Relaxed structures: amorphous Fe63B20Ga17

A learned potential made each cell by melting and quenching, and DFT then relaxed it at 0 K.

A cell of the glass, with its volume free (B19Fe62Ga17), relaxed in r2SCAN:
98
Lattice="10.3043 0 0 0 10.3043 0 0 0 10.3043" pbc="T T T"
Ga 7.475 4.522 0.239
B 6.523 1.181 0.369
Ga 3.005 6.612 0.394
Ga 0.646 8.105 0.533
Fe 6.743 6.821 0.555
Fe 5.939 9.29 0.567
B 4.16 3.132 0.653
Fe 8.329 2.307 0.772
Fe 2.245 4.157 0.949
Fe 1.061 2.081 1.001
Fe 8.407 8.545 1.026
B 3.946 8.964 1.134
Fe 9.915 0.144 1.211
Fe 9.363 6.049 1.167
Fe 2.247 10.275 1.208
Fe 4.644 0.882 1.254
Fe 6.104 2.732 1.84
Fe 4.792 7.223 1.86
Ga 10.117 3.836 2
Fe 7.175 0.282 2.168
Fe 1.235 6.078 2.188
B 6.602 8.257 2.243
Fe 3.265 2.414 2.349
Ga 5.654 5.066 2.362
B 0.973 9.846 2.742
Fe 10.119 7.879 2.82
Ga 2.563 8.078 2.832
Fe 7.725 6.605 2.854
Fe 4.939 9.278 3.001
Fe 8.72 1.842 3.127
Fe 7.848 4.04 3.072
B 7.956 8.694 3.173
Fe 0.924 1.61 3.382
Fe 9.44 10.012 3.531
Fe 2.865 0.198 3.557
Ga 2.129 4.249 3.57
Fe 5.068 1.239 3.715
B 6.877 2.099 3.886
Fe 9.782 5.371 3.95
B 9.728 3.21 4.158
Ga 4.17 6.072 4.176
Fe 5.396 3.622 4.439
Fe 6.27 7.914 4.62
B 0.419 7.042 4.709
Fe 7.311 10.252 4.683
Fe 8.794 7.752 4.833
Fe 1.127 9.084 4.776
Fe 3.204 2.444 4.881
B 5.195 9.834 4.988
Ga 7.22 5.466 5.06
Fe 3.711 8.3 5.085
B 1.591 1.221 5.362
Fe 9.783 1.372 5.481
Fe 8.036 3.086 5.489
Fe 0.87 3.376 5.53
B 9.438 9.645 5.558
Fe 3.374 0.212 5.908
Fe 5.868 1.384 5.908
Fe 2.021 6.642 6.053
Ga 3.393 4.398 6.291
Fe 9.859 5.674 6.298
Fe 5.023 6.464 6.586
B 2.193 8.769 6.575
Fe 10.284 7.977 6.707
Fe 6.019 3.828 6.812
Ga 7.619 7.268 6.845
Fe 5.526 9.035 6.881
Fe 7.992 9.92 7.034
Fe 0.764 10.221 6.973
Fe 1.885 1.972 7.341
B 3.6 7.947 7.266
Ga 4.253 2.04 7.574
Ga 7.362 1.883 7.756
Ga 1.061 4.315 7.756
Ga 8.279 4.326 7.778
Fe 9.813 2.134 7.872
B 0.694 6.45 7.897
Fe 3.225 9.938 8.142
B 4.756 4.606 8.204
Fe 3.191 6.059 8.247
Fe 6.353 5.867 8.528
Fe 1.751 8.068 8.526
Ga 9.609 8.966 8.827
Fe 5.638 0.321 8.876
Fe 9.004 6.384 9.024
Ga 7.08 8.419 8.973
Fe 3.061 3.79 9.103
Fe 4.585 7.948 9.215
B 1.156 2.406 9.284
Fe 1.072 0.244 9.353
Fe 5.65 2.86 9.54
Fe 8.097 0.383 9.654
Fe 3.128 1.588 9.807
Fe 9.881 3.858 9.816
Fe 0.969 5.78 9.798
B 9.893 1.653 9.895
B 3.902 9.887 10.039
Fe 4.875 5.056 10.296

A cell of the glass, with its volume free (B21Fe64Ga17), relaxed in r2SCAN:
102
Lattice="10.4236 0 0 0 10.4236 0 0 0 10.4236" pbc="T T T"
Fe 5.481 9.709 0.027
Fe 0.399 6.325 0.109
Ga 2.639 0.008 0.217
Fe 8.296 6.792 0.239
Fe 2.792 6.354 0.294
B 9.927 8.175 0.295
Ga 9.51 2.538 0.406
Fe 7.338 0.868 0.476
Fe 9.748 10.283 0.616
Fe 4.123 4.233 0.705
B 6.938 8.348 0.766
Fe 4.594 1.547 0.936
Fe 6.548 3.1 0.966
Fe 5.074 7.094 0.975
Fe 1.423 4.223 1.092
Fe 1.469 8.452 1.239
Fe 8.578 4.698 1.38
B 8.636 8.568 1.376
Fe 1.04 1.296 1.681
B 1.524 6.303 1.982
B 3.172 7.324 2.038
Fe 3.839 9.239 1.95
B 0.001 5.302 2.093
B 5.813 8.766 2.08
B 5.527 0.033 2.15
Fe 10.011 7.205 2.445
B 6.228 1.54 2.457
Ga 6.046 5.281 2.483
Fe 7.532 9.876 2.541
Ga 8.994 1.335 2.572
Fe 3.353 5.343 2.681
Fe 7.314 7.388 2.651
Ga 2.517 2.886 2.827
Fe 10.303 3.367 2.763
Fe 4.907 3.183 2.939
Fe 10.176 9.544 2.948
Fe 7.421 3.23 3.219
Ga 2.139 10.003 3.391
Fe 4.222 0.946 3.615
Fe 8.832 5.379 3.643
Fe 4.75 7.55 3.584
Fe 1.987 7.597 3.687
Fe 1.107 5.268 3.938
Fe 0.703 1.393 4.125
B 5.756 3.832 4.588
B 10.397 7.092 4.552
Fe 8.602 8.073 4.572
Fe 8.852 0.182 4.731
Fe 6.307 1.639 4.706
Ga 9.234 2.885 4.881
Fe 4.188 5.557 4.879
Ga 6.619 9.501 4.939
Ga 6.723 6.267 4.984
Fe 3.79 2.989 5.14
B 3.379 7.649 5.235
Fe 0.563 9.364 5.349
Ga 2.554 0.806 5.836
Fe 7.308 3.884 5.835
Ga 1.23 3.234 5.934
Fe 9.202 5.659 5.983
Fe 1.522 6.961 5.96
B 9.88 7.647 6.205
Fe 5.191 7.957 6.216
Fe 4.836 10.41 6.318
Fe 10.369 1.228 6.475
Fe 7.871 1.335 6.631
Fe 2.677 4.94 6.666
B 3.485 6.827 6.772
Fe 7.751 7.456 6.886
Ga 5.081 4.553 6.964
Fe 8.902 9.491 6.998
Ga 5.602 2.102 7.076
Fe 2.792 9.064 7.188
Fe 9.185 3.347 7.293
B 0.659 8.342 7.289
B 6.625 9.068 7.373
B 0.587 10.016 7.43
Fe 0.497 5.072 7.527
Fe 3.262 2.746 7.678
Fe 7.297 5.107 7.839
B 4.188 7.674 8.042
B 4.958 9.236 8.137
Fe 1.844 0.842 8.302
Fe 2.021 6.975 8.428
Fe 9.835 7.078 8.351
Fe 6.671 0.243 8.539
Fe 9.487 0.812 8.744
B 7.887 6.894 8.746
Fe 4.208 0.71 8.763
Fe 0.596 2.845 8.755
Fe 4.343 5.833 8.902
Ga 7.532 2.602 8.96
Fe 6.068 7.636 9.122
Ga 2.283 4.553 9.18
Fe 5.085 3.11 9.321
Fe 0.76 9.107 9.306
Ga 9.302 4.739 9.389
Fe 8.179 8.997 9.48
Fe 3.556 8.394 9.806
B 0.745 1.104 10.022
Fe 2.555 2.384 10.245
Ga 6.357 5.241 10.173

A cell of the glass, with its volume free (B19Fe62Ga17), relaxed in r2SCAN:
98
Lattice="10.2976 0 0 0 10.2976 0 0 0 10.2976" pbc="T T T"
Fe 3.619 0.401 0.096
Fe 2.698 2.899 0.227
Fe 6.172 6.799 0.214
B 4.852 2.068 0.422
Fe 8.242 8.074 0.522
Fe 0.534 4.969 0.691
Fe 5.693 9.097 0.789
Fe 4.463 5.49 1.104
Ga 9.852 10.091 1.058
Fe 0.296 2.472 1.234
Ga 8.213 5.718 1.195
Fe 2.431 6.865 1.224
Fe 0.09 7.647 1.546
Fe 8.206 1.797 1.633
B 4.613 7.471 1.6
Ga 6.339 3.876 1.767
Fe 5.934 1.031 1.914
Fe 3.431 9.103 1.875
Ga 2.092 0.918 2.128
Fe 4.04 2.673 2.205
Ga 2.509 4.536 2.159
Ga 7.623 9.32 2.522
Fe 9.05 3.974 2.686
Fe 6.328 6.745 2.689
B 1.668 7.978 2.796
Fe 0.709 5.858 3.035
B 7.515 2.709 3.429
Fe 3.436 7.01 3.417
Fe 0.17 9.527 3.367
Fe 4.632 4.854 3.546
Fe 5.329 8.791 3.452
Ga 8.73 6.978 3.57
Ga 9.393 1.516 3.697
Ga 4.299 0.67 3.807
Ga 0.761 3.542 3.954
Fe 2.573 9.333 4.038
Fe 6.917 0.681 4.093
Fe 5.587 2.692 4.085
Fe 7.175 4.852 4.168
Fe 0.641 7.554 4.621
Fe 1.354 1.125 4.709
Ga 3.177 3.1 4.921
Fe 2.64 5.555 5.231
Ga 5.246 6.724 5.178
Fe 7.211 8.311 5.176
Fe 9.615 5.341 5.285
B 0.964 9.457 5.362
Fe 9.091 9.971 5.431
Fe 7.621 2.843 5.56
Fe 5.217 4.236 5.864
Fe 4.751 9.26 5.913
B 2.505 10.169 6.006
Fe 2.559 8.011 6.053
Fe 4.511 1.427 6.271
Fe 1.066 3.983 6.333
Ga 6.838 0.461 6.428
Ga 10.018 1.937 6.376
B 1.035 6.295 6.404
Fe 7.3 5.596 6.61
Ga 9.446 7.621 6.708
Fe 2.129 1.742 6.929
Fe 3.827 6.191 7.338
Fe 0.584 9.986 7.313
B 2.012 5.314 7.517
Fe 3.412 3.704 7.633
Ga 8.892 4.019 7.591
B 3.977 8.187 7.623
Fe 6.402 3.08 7.651
B 5.43 4.956 7.809
Fe 5.907 7.212 7.818
Fe 8.034 9.265 7.954
Fe 2.966 9.971 8.047
Fe 8.486 1.584 8.142
Fe 1.884 7.485 8.194
Fe 0.146 5.785 8.337
Fe 5.389 9.595 8.409
B 6.578 0.982 8.525
Fe 4.607 1.746 8.619
Fe 8.149 6.76 8.735
B 2.621 1.783 8.825
Fe 0.979 3.419 8.76
B 9.498 0.106 8.989
B 4.813 5.852 9.202
Fe 10.066 8.446 9.213
Fe 6.858 4.859 9.325
B 6.817 8.346 9.369
Fe 0.941 1.025 9.552
Fe 2.655 5.363 9.557
Fe 3.998 7.762 9.712
Fe 4.798 3.837 9.756
Fe 6.939 2.391 10.026
B 1.047 6.822 10.005
B 5.663 0.68 10.071
B 9.178 1.566 10.066
Fe 8.945 3.703 10.137
B 9.66 6.585 10.127
Fe 7.64 10.282 10.121
Ga 1.88 9.041 10.235

A cell of the glass, with its volume free (B21Fe64Ga17), relaxed in r2SCAN:
102
Lattice="10.3769 0 0 0 10.3769 0 0 0 10.3769" pbc="T T T"
Fe 1.965 4.659 0.162
Fe 7.43 5.198 0.359
Ga 9.53 9.379 0.468
B 9.261 6.162 0.694
Fe 5.445 7.122 0.741
B 4.193 0.335 0.808
B 7.19 0.771 0.839
Ga 3.04 6.65 0.815
Fe 3.17 2.599 0.881
Fe 5.044 4.461 0.984
Fe 5.468 1.948 1.143
Fe 8.963 1.631 1.163
Fe 7.714 7.48 1.184
Fe 2.146 0.553 1.334
Fe 5.945 9.597 1.262
B 8.833 3.762 1.397
Fe 0.659 2.838 1.478
Ga 1.615 8.629 1.499
Fe 0.198 5.184 1.96
B 6.324 5.781 2.127
Fe 9.938 7.567 2.141
Fe 6.959 3.717 2.387
Fe 4.014 8.642 2.354
Ga 2.495 4.493 2.505
Fe 8.092 9.597 2.501
Fe 8.35 5.629 2.739
Ga 10.284 0.443 2.892
Fe 4.266 0.625 2.929
Fe 6.903 1.232 2.951
Fe 4.312 6.081 3.018
Fe 6.285 7.575 3.245
Fe 8.992 2.828 3.314
Ga 4.752 3.077 3.38
B 8.353 7.751 3.403
B 5.964 9.691 3.353
Ga 2.053 2.069 3.518
Fe 2.173 9.846 3.584
Ga 2.349 7.456 3.96
Fe 0.5 3.976 4.228
Ga 10.371 6.336 4.191
Fe 6.044 5.187 4.355
B 8.271 4.486 4.477
Fe 9.918 8.746 4.473
Fe 4.561 8.858 4.745
Fe 8.514 0.839 4.86
B 10.276 2.032 4.894
Fe 6.778 2.945 4.887
Fe 2.95 4.418 4.861
Fe 7.955 6.556 5.009
Fe 7.36 9.063 4.952
Fe 5.808 0.7 5.094
Fe 0.734 0.242 5.348
Ga 3.253 0.752 5.365
Ga 4.022 6.487 5.637
Fe 8.901 3.096 5.921
Fe 4.522 2.819 6.01
B 7.499 4.72 6.015
Fe 1.539 2.687 6.11
B 1.251 4.725 6.149
Fe 2.493 8.902 6.188
B 9.213 9.707 6.207
Fe 1.258 6.839 6.252
B 5.748 9.382 6.332
Fe 9.59 5.304 6.363
Fe 6.181 7.343 6.372
B 0.406 8.894 6.689
Fe 8.888 7.755 6.865
Fe 9.759 1.164 7.074
Fe 5.668 4.699 7.142
Ga 6.741 2.001 7.224
Fe 3.131 4.629 7.219
B 7.694 6.028 7.172
Fe 4.6 0.498 7.331
Fe 7.384 9.947 7.303
B 3.197 2.197 7.491
Fe 1.723 0.555 7.561
B 4.592 6.485 7.763
Ga 10.147 3.34 7.926
B 0.428 7.704 8.08
Fe 5.035 8.624 8.123
Fe 7.82 4.165 8.185
B 3.19 9.528 8.22
Fe 2.727 7.395 8.251
Ga 1.058 5.525 8.402
Fe 9.651 9.457 8.394
Fe 4.773 2.866 8.802
Fe 6.426 6.438 8.842
Fe 1.98 3.079 8.871
Fe 8.943 6.433 8.953
Ga 8.335 1.008 9.164
Fe 4.066 5.138 9.344
Fe 3.238 0.965 9.407
B 6.059 4.428 9.375
B 4.457 7.142 9.377
Ga 7.284 8.677 9.431
Fe 1.46 9.24 9.39
Fe 5.785 0.471 9.462
Ga 0.573 1.214 9.786
Fe 9.859 4.355 10.077
Fe 7.193 2.877 10.227
Fe 3.716 8.952 10.215
Fe 0.557 7.097 10.261
